Relaxed point defects in Zr2Sn (Pnma)

Each is one defect in a periodic cell, named by the atoms that it adds and removes. Nearby atoms may have rearranged, and its site needn't be the most stable one. Unless it was free, the lattice is the bulk crystal's, which may come from another functional.

One interstitial O atom (OSn16Zr32), relaxed in r2SCAN with the lattice free:
49
Lattice="5.9853 0 9.2483 6.053 0 -9.2924 -6.0192 9.6569 0.0221" pbc="T T T"
O 2.544 6.037 -8.204
Zr 3.704 1.209 -6.499
Zr 3.748 6.037 -6.424
Sn 1.98 3.595 -5.824
Sn 1.98 8.479 -5.824
Zr 5.116 3.598 -5.012
Zr -0.89 8.461 -4.983
Zr 6.932 1.226 -4.31
Zr 0.932 6.037 -4.281
Sn 4.05 1.202 -3.42
Sn 4.062 6.037 -3.401
Zr 2.356 3.618 -2.798
Zr 2.356 8.456 -2.798
Zr -0.636 3.586 -1.841
Zr 5.351 3.613 -1.833
Zr -0.636 8.488 -1.841
Zr 5.351 8.461 -1.833
Sn 7.006 6.037 -1.468
Sn 7.088 1.248 -1.259
Sn 1.069 1.169 -1.237
Sn 1.052 6.037 -1.248
Zr 3.917 1.189 -0.354
Zr 9.937 1.228 -0.376
Zr -2.029 6.037 -0.425
Zr 3.92 6.037 -0.35
Zr 2.103 3.612 0.321
Zr 2.103 8.461 0.321
Zr 8.141 3.742 0.351
Zr -3.898 8.332 0.395
Sn -0.999 3.599 1.225
Sn 4.966 3.624 1.214
Sn -0.999 8.475 1.225
Sn 4.966 8.45 1.214
Zr 0.671 1.184 1.795
Zr 6.69 1.233 1.773
Zr 0.661 6.037 1.796
Zr 6.589 6.037 1.872
Zr 3.67 1.208 2.772
Zr 3.623 6.037 2.806
Sn 1.952 3.605 3.379
Sn 1.952 8.469 3.379
Zr 5.095 3.613 4.265
Zr -0.937 8.475 4.281
Zr 0.854 6.037 4.874
Zr 6.898 1.191 4.961
Sn 4.017 1.215 5.85
Sn 4.052 6.037 5.816
Zr 2.335 3.652 6.464
Zr 2.335 8.422 6.464
